Relaxed surfaces of La5Sn2O12 (C2/m)

Miller indices refer to the conventional cell with roughly a = 13.2 Å, b = 6.3 Å, c = 7.8 Å, beta = 107.1°. A slab's termination, or an adsorbate's site, needn't be the most stable one. Unless it was free, the lattice is the bulk crystal's, which may come from another functional.

A (11-2) slab with N added as an adsorbate (15 La, 1 N, 36 O and 6 Sn atoms, net moment 1.5 μB), relaxed in RPBE with the first 37 atoms held:
58
Lattice="7.3467 0 0 -0.1553 12.8294 0 0 0 24.7585" pbc="T T F"
O 3.288 6.962 6.575
O 2.565 4.076 6.907
O 6.061 6.213 6.868
Sn 4.274 5.208 7.128
O 6.187 10.756 7.191
O 5.364 3.489 7.31
O 2.251 12.723 7.265
La 6.769 8.426 7.736
La 3.891 11.045 7.79
La 3.399 1.979 7.931
La 0.262 4.416 7.867
La -0.044 12.723 7.978
O 1.82 9.392 8.17
O 5.047 0.214 8.63
O 1.024 2.191 8.623
O 1.038 6.603 8.594
Sn 2.888 7.555 8.558
O 4.622 8.706 8.622
O 3.92 5.777 9.108
O 0.511 11.721 9.982
O 7.049 4.484 10.249
O 7.12 8.766 10.152
Sn 1.537 9.911 10.233
O 3.403 10.9 10.176
O 3.583 2.471 10.283
O 2.598 8.108 10.622
La 4.359 0.199 11.091
La 1.279 2.709 11.086
La 4.641 4.615 11.129
La 0.657 6.521 11.173
La 4.924 9.031 11.167
O 6.685 1.122 11.637
O 2.233 4.746 12.01
O 5.7 6.759 11.975
Sn 0.243 12.148 12.026
O 2.163 0.464 12.107
O 5.724 11.159 12.083
O 1.266 10.342 12.325
O 5.338 3.474 13.299
O 0.912 2.644 13.619
O 4.676 0.57 13.729
Sn 6.425 1.672 13.712
O 4.126 8.986 13.72
O 0.904 6.977 13.811
O -0.041 12.656 14.117
La 1.874 4.562 14.346
La 5.638 7.367 14.333
La 1.745 9.55 14.431
La 2.472 0.72 14.524
La 5.217 11.053 14.462
O 6.748 9.353 14.955
O 4.257 5.564 15.243
N 1.111 7.021 15.236
O 2.915 11.359 15.176
Sn 4.891 3.694 15.3
O 3.082 2.877 15.511
O 6.288 2.388 15.748
O 0.352 6.122 15.815

A (11-2) slab with N added as an adsorbate (15 La, 1 N, 36 O and 6 Sn atoms, net moment 1.4 μB), relaxed in RPBE with the first 37 atoms held:
58
Lattice="7.3467 0 0 -0.1553 12.8294 0 0 0 24.7585" pbc="T T F"
O 3.288 6.962 6.575
O 2.565 4.076 6.907
O 6.061 6.213 6.868
Sn 4.274 5.208 7.128
O 6.187 10.756 7.191
O 5.364 3.489 7.31
O 2.251 12.723 7.265
La 6.769 8.426 7.736
La 3.891 11.045 7.79
La 3.399 1.979 7.931
La 0.262 4.416 7.867
La -0.044 12.723 7.978
O 1.82 9.392 8.17
O 5.047 0.214 8.63
O 1.024 2.191 8.623
O 1.038 6.603 8.594
Sn 2.888 7.555 8.558
O 4.622 8.706 8.622
O 3.92 5.777 9.108
O 0.511 11.721 9.982
O 7.049 4.484 10.249
O 7.12 8.766 10.152
Sn 1.537 9.911 10.233
O 3.403 10.9 10.176
O 3.583 2.471 10.283
O 2.598 8.108 10.622
La 4.359 0.199 11.091
La 1.279 2.709 11.086
La 4.641 4.615 11.129
La 0.657 6.521 11.173
La 4.924 9.031 11.167
O 6.685 1.122 11.637
O 2.233 4.746 12.01
O 5.7 6.759 11.975
Sn 0.243 12.148 12.026
O 2.163 0.464 12.107
O 5.724 11.159 12.083
O 1.272 10.356 12.314
O 5.353 3.424 13.423
O 4.693 0.582 13.747
Sn 6.437 1.646 13.667
O 0.93 7.031 13.657
O 4.247 8.997 13.69
O 0.873 2.633 13.927
O -0.043 12.657 14.115
La 1.667 4.963 14.329
La 5.906 7.333 14.315
La 1.82 9.322 14.271
La 2.494 0.598 14.537
La 5.257 10.976 14.47
O 6.882 9.331 14.999
O 3.864 5.604 15.114
O 2.905 11.304 15.063
Sn 5.217 4.169 15.315
O 6.848 5.262 15.515
O 5.864 2.211 16.182
O 3.73 2.68 16.181
N 4.646 1.762 16.536

A (11-2) slab (15 La, 36 O and 6 Sn atoms, net moment 2.6 μB), relaxed in RPBE with the first 37 atoms held:
57
Lattice="7.3467 0 0 -0.1553 12.8294 0 0 0 24.7585" pbc="T T F"
O 3.288 6.962 6.575
O 2.565 4.076 6.907
O 6.061 6.213 6.868
Sn 4.274 5.208 7.128
O 6.187 10.756 7.191
O 5.364 3.489 7.31
O 2.251 12.723 7.265
La 6.769 8.426 7.736
La 3.891 11.045 7.79
La 3.399 1.979 7.931
La 0.262 4.416 7.867
La -0.044 12.723 7.978
O 1.82 9.392 8.17
O 5.047 0.214 8.63
O 1.024 2.191 8.623
O 1.038 6.603 8.594
Sn 2.888 7.555 8.558
O 4.622 8.706 8.622
O 3.92 5.777 9.108
O 0.511 11.721 9.982
O 7.049 4.484 10.249
O 7.12 8.766 10.152
Sn 1.537 9.911 10.233
O 3.403 10.9 10.176
O 3.583 2.471 10.283
O 2.598 8.108 10.622
La 4.359 0.199 11.091
La 1.279 2.709 11.086
La 4.641 4.615 11.129
La 0.657 6.521 11.173
La 4.924 9.031 11.167
O 6.685 1.122 11.637
O 2.233 4.746 12.01
O 5.7 6.759 11.975
Sn 0.243 12.148 12.026
O 2.163 0.464 12.107
O 5.724 11.159 12.083
O 1.269 10.338 12.276
O 5.36 3.451 13.15
O 4.662 0.523 13.639
O 0.909 7.041 13.636
O 4.238 9.014 13.629
Sn 6.394 1.676 13.7
O 0.898 2.625 13.658
O -0.038 12.667 14.088
La 5.881 7.249 14.327
La 1.822 9.334 14.28
La 1.675 4.811 14.391
La 2.514 0.807 14.522
La 5.234 11.013 14.469
O 3.919 5.74 14.947
O 6.876 9.338 14.994
Sn 5.002 4.018 15.129
O 2.94 11.303 15.067
O 6.716 5.148 15.348
O 3.213 3.018 15.387
O 6.003 2.272 15.683

A (11-2) slab with C added as an adsorbate (1 C, 15 La, 36 O and 6 Sn atoms, net moment 0.8 μB), relaxed in RPBE with the first 37 atoms held:
58
Lattice="7.3467 0 0 -0.1553 12.8294 0 0 0 24.7585" pbc="T T F"
O 3.288 6.962 6.575
O 2.565 4.076 6.907
O 6.061 6.213 6.868
Sn 4.274 5.208 7.128
O 6.187 10.756 7.191
O 5.364 3.489 7.31
O 2.251 12.723 7.265
La 6.769 8.426 7.736
La 3.891 11.045 7.79
La 3.399 1.979 7.931
La 0.262 4.416 7.867
La -0.044 12.723 7.978
O 1.82 9.392 8.17
O 5.047 0.214 8.63
O 1.024 2.191 8.623
O 1.038 6.603 8.594
Sn 2.888 7.555 8.558
O 4.622 8.706 8.622
O 3.92 5.777 9.108
O 0.511 11.721 9.982
O 7.049 4.484 10.249
O 7.12 8.766 10.152
Sn 1.537 9.911 10.233
O 3.403 10.9 10.176
O 3.583 2.471 10.283
O 2.598 8.108 10.622
La 4.359 0.199 11.091
La 1.279 2.709 11.086
La 4.641 4.615 11.129
La 0.657 6.521 11.173
La 4.924 9.031 11.167
O 6.685 1.122 11.637
O 2.233 4.746 12.01
O 5.7 6.759 11.975
Sn 0.243 12.148 12.026
O 2.163 0.464 12.107
O 5.724 11.159 12.083
O 1.271 10.356 12.297
O 5.365 3.44 13.47
Sn 6.426 1.669 13.648
O 0.945 7.037 13.613
O 4.69 0.591 13.737
O 4.254 9.006 13.658
O 0.873 2.629 13.909
O -0.06 12.67 14.106
La 1.685 4.976 14.345
La 5.905 7.317 14.316
La 1.823 9.304 14.263
La 5.257 10.975 14.481
La 2.476 0.58 14.561
O 6.889 9.333 14.987
O 2.899 11.283 15.041
O 3.893 5.653 15.082
Sn 5.228 4.186 15.419
O 6.884 5.308 15.478
O 3.637 2.492 16.199
O 5.791 2.161 16.439
C 4.596 1.721 16.563

A (11-2) slab with O added as an adsorbate (15 La, 37 O and 6 Sn atoms, net moment 2.8 μB), relaxed in RPBE with the first 37 atoms held:
58
Lattice="7.3467 0 0 -0.1553 12.8294 0 0 0 24.7585" pbc="T T F"
O 3.288 6.962 6.575
O 2.565 4.076 6.907
O 6.061 6.213 6.868
Sn 4.274 5.208 7.128
O 6.187 10.756 7.191
O 5.364 3.489 7.31
O 2.251 12.723 7.265
La 6.769 8.426 7.736
La 3.891 11.045 7.79
La 3.399 1.979 7.931
La 0.262 4.416 7.867
La -0.044 12.723 7.978
O 1.82 9.392 8.17
O 5.047 0.214 8.63
O 1.024 2.191 8.623
O 1.038 6.603 8.594
Sn 2.888 7.555 8.558
O 4.622 8.706 8.622
O 3.92 5.777 9.108
O 0.511 11.721 9.982
O 7.049 4.484 10.249
O 7.12 8.766 10.152
Sn 1.537 9.911 10.233
O 3.403 10.9 10.176
O 3.583 2.471 10.283
O 2.598 8.108 10.622
La 4.359 0.199 11.091
La 1.279 2.709 11.086
La 4.641 4.615 11.129
La 0.657 6.521 11.173
La 4.924 9.031 11.167
O 6.685 1.122 11.637
O 2.233 4.746 12.01
O 5.7 6.759 11.975
Sn 0.243 12.148 12.026
O 2.163 0.464 12.107
O 5.724 11.159 12.083
O 1.284 10.344 12.301
O 5.293 3.399 13.144
O 0.881 2.622 13.63
O 0.924 7.052 13.6
O 4.618 0.444 13.705
Sn 6.352 1.66 13.72
O 4.218 9.1 13.684
O -0.024 12.651 14.098
La 1.782 9.062 14.18
La 5.829 7.203 14.324
La 1.663 4.811 14.392
La 2.474 1.055 14.477
La 5.429 10.966 14.451
O 3.917 5.747 14.931
O 6.917 9.318 14.947
Sn 5 4.007 15.132
O 6.708 5.168 15.296
O 3.153 3.068 15.362
O 6.007 2.278 15.666
O 2.978 11.414 15.697
O 2.435 10.478 16.451

A (11-2) slab with O added as an adsorbate (15 La, 37 O and 6 Sn atoms, net moment 2.7 μB), relaxed in RPBE with the first 37 atoms held:
58
Lattice="7.3467 0 0 -0.1553 12.8294 0 0 0 24.7585" pbc="T T F"
O 3.288 6.962 6.575
O 2.565 4.076 6.907
O 6.061 6.213 6.868
Sn 4.274 5.208 7.128
O 6.187 10.756 7.191
O 5.364 3.489 7.31
O 2.251 12.723 7.265
La 6.769 8.426 7.736
La 3.891 11.045 7.79
La 3.399 1.979 7.931
La 0.262 4.416 7.867
La -0.044 12.723 7.978
O 1.82 9.392 8.17
O 5.047 0.214 8.63
O 1.024 2.191 8.623
O 1.038 6.603 8.594
Sn 2.888 7.555 8.558
O 4.622 8.706 8.622
O 3.92 5.777 9.108
O 0.511 11.721 9.982
O 7.049 4.484 10.249
O 7.12 8.766 10.152
Sn 1.537 9.911 10.233
O 3.403 10.9 10.176
O 3.583 2.471 10.283
O 2.598 8.108 10.622
La 4.359 0.199 11.091
La 1.279 2.709 11.086
La 4.641 4.615 11.129
La 0.657 6.521 11.173
La 4.924 9.031 11.167
O 6.685 1.122 11.637
O 2.233 4.746 12.01
O 5.7 6.759 11.975
Sn 0.243 12.148 12.026
O 2.163 0.464 12.107
O 5.724 11.159 12.083
O 1.268 10.342 12.279
O 5.341 3.415 13.131
O 4.668 0.519 13.63
O 0.91 2.586 13.639
Sn 6.402 1.654 13.703
O 1.07 7.182 13.704
O 4.154 9.056 13.68
O -0.023 12.619 14.098
La 5.629 7.296 14.394
La 2.534 0.851 14.536
La 1.691 4.643 14.489
La 1.74 9.671 14.453
La 5.223 11.051 14.481
O 3.931 5.702 14.946
O 1.51 7.186 15.001
O 6.776 9.344 15.032
Sn 5.036 3.981 15.114
O 6.711 5.192 15.229
O 2.951 11.438 15.21
O 3.211 3.025 15.406
O 6.086 2.288 15.665

A (11-2) slab with CO added as an adsorbate (1 C, 15 La, 37 O and 6 Sn atoms, net moment 0.8 μB), relaxed in RPBE with the first 37 atoms held:
59
Lattice="7.3467 0 0 -0.1553 12.8294 0 0 0 24.7585" pbc="T T F"
O 3.288 6.962 6.575
O 2.565 4.076 6.907
O 6.061 6.213 6.868
Sn 4.274 5.208 7.128
O 6.187 10.756 7.191
O 5.364 3.489 7.31
O 2.251 12.723 7.265
La 6.769 8.426 7.736
La 3.891 11.045 7.79
La 3.399 1.979 7.931
La 0.262 4.416 7.867
La -0.044 12.723 7.978
O 1.82 9.392 8.17
O 5.047 0.214 8.63
O 1.024 2.191 8.623
O 1.038 6.603 8.594
Sn 2.888 7.555 8.558
O 4.622 8.706 8.622
O 3.92 5.777 9.108
O 0.511 11.721 9.982
O 7.049 4.484 10.249
O 7.12 8.766 10.152
Sn 1.537 9.911 10.233
O 3.403 10.9 10.176
O 3.583 2.471 10.283
O 2.598 8.108 10.622
La 4.359 0.199 11.091
La 1.279 2.709 11.086
La 4.641 4.615 11.129
La 0.657 6.521 11.173
La 4.924 9.031 11.167
O 6.685 1.122 11.637
O 2.233 4.746 12.01
O 5.7 6.759 11.975
Sn 0.243 12.148 12.026
O 2.163 0.464 12.107
O 5.724 11.159 12.083
O 1.296 10.33 12.334
O 5.237 3.36 13.143
O 0.875 2.618 13.626
O 0.9 7.034 13.61
Sn 6.327 1.671 13.718
O 4.564 0.351 13.795
O 4.375 9.141 13.796
La 2.04 8.93 14.014
O -0.044 12.66 14.069
La 5.854 7.111 14.324
La 1.661 4.782 14.38
La 2.394 1.077 14.498
La 5.415 11.155 14.5
O 3.948 5.739 14.871
Sn 4.991 3.956 15.148
O 7.166 9.338 15.206
O 6.695 5.15 15.264
O 3.109 3.071 15.368
O 5.987 2.242 15.642
C 0.368 10.281 16.032
O 1.665 10.346 16.032
O 6.919 11.062 16.627

A (11-2) slab with CO added as an adsorbate (1 C, 15 La, 37 O and 6 Sn atoms, net moment 0.8 μB), relaxed in RPBE with the first 37 atoms held:
59
Lattice="7.3467 0 0 -0.1553 12.8294 0 0 0 24.7585" pbc="T T F"
O 3.288 6.962 6.575
O 2.565 4.076 6.907
O 6.061 6.213 6.868
Sn 4.274 5.208 7.128
O 6.187 10.756 7.191
O 5.364 3.489 7.31
O 2.251 12.723 7.265
La 6.769 8.426 7.736
La 3.891 11.045 7.79
La 3.399 1.979 7.931
La 0.262 4.416 7.867
La -0.044 12.723 7.978
O 1.82 9.392 8.17
O 5.047 0.214 8.63
O 1.024 2.191 8.623
O 1.038 6.603 8.594
Sn 2.888 7.555 8.558
O 4.622 8.706 8.622
O 3.92 5.777 9.108
O 0.511 11.721 9.982
O 7.049 4.484 10.249
O 7.12 8.766 10.152
Sn 1.537 9.911 10.233
O 3.403 10.9 10.176
O 3.583 2.471 10.283
O 2.598 8.108 10.622
La 4.359 0.199 11.091
La 1.279 2.709 11.086
La 4.641 4.615 11.129
La 0.657 6.521 11.173
La 4.924 9.031 11.167
O 6.685 1.122 11.637
O 2.233 4.746 12.01
O 5.7 6.759 11.975
Sn 0.243 12.148 12.026
O 2.163 0.464 12.107
O 5.724 11.159 12.083
O 1.262 10.345 12.291
O 5.388 3.452 13.379
O 0.924 7.012 13.632
O 4.679 0.611 13.705
Sn 6.442 1.655 13.672
O 4.261 8.996 13.669
O 0.887 2.64 13.88
O -0.051 12.66 14.109
La 1.827 9.301 14.249
La 1.671 4.947 14.333
La 5.906 7.347 14.316
La 5.251 10.995 14.49
La 2.486 0.576 14.574
O 6.884 9.337 14.985
O 2.881 11.263 14.975
O 3.874 5.623 15.076
Sn 5.23 4.188 15.268
O 6.853 5.271 15.529
O 5.969 2.216 16.029
O 3.796 2.749 16.099
C 4.721 1.8 16.34
O 4.429 0.661 16.728

A (11-2) slab with H added as an adsorbate (1 H, 15 La, 36 O and 6 Sn atoms, net moment 1.3 μB), relaxed in RPBE with the first 37 atoms held:
58
Lattice="7.3467 0 0 -0.1553 12.8294 0 0 0 24.7585" pbc="T T F"
O 3.288 6.962 6.575
O 2.565 4.076 6.907
O 6.061 6.213 6.868
Sn 4.274 5.208 7.128
O 6.187 10.756 7.191
O 5.364 3.489 7.31
O 2.251 12.723 7.265
La 6.769 8.426 7.736
La 3.891 11.045 7.79
La 3.399 1.979 7.931
La 0.262 4.416 7.867
La -0.044 12.723 7.978
O 1.82 9.392 8.17
O 5.047 0.214 8.63
O 1.024 2.191 8.623
O 1.038 6.603 8.594
Sn 2.888 7.555 8.558
O 4.622 8.706 8.622
O 3.92 5.777 9.108
O 0.511 11.721 9.982
O 7.049 4.484 10.249
O 7.12 8.766 10.152
Sn 1.537 9.911 10.233
O 3.403 10.9 10.176
O 3.583 2.471 10.283
O 2.598 8.108 10.622
La 4.359 0.199 11.091
La 1.279 2.709 11.086
La 4.641 4.615 11.129
La 0.657 6.521 11.173
La 4.924 9.031 11.167
O 6.685 1.122 11.637
O 2.233 4.746 12.01
O 5.7 6.759 11.975
Sn 0.243 12.148 12.026
O 2.163 0.464 12.107
O 5.724 11.159 12.083
O 1.267 10.34 12.277
O 5.349 3.431 13.209
O 0.885 7.037 13.636
O 4.233 9.027 13.628
O 4.677 0.556 13.669
Sn 6.403 1.671 13.678
O 0.875 2.627 13.699
O -0.043 12.672 14.092
La 5.875 7.255 14.331
La 1.814 9.343 14.284
La 1.659 4.845 14.38
La 2.523 0.809 14.521
La 5.231 11.006 14.468
O 3.876 5.792 14.906
O 6.87 9.34 15.006
Sn 4.931 4.06 15.146
O 2.926 11.326 15.065
O 3.2 3.046 15.421
O 6.662 5.103 15.423
O 6.035 2.222 15.789
H 6.866 2.599 16.133
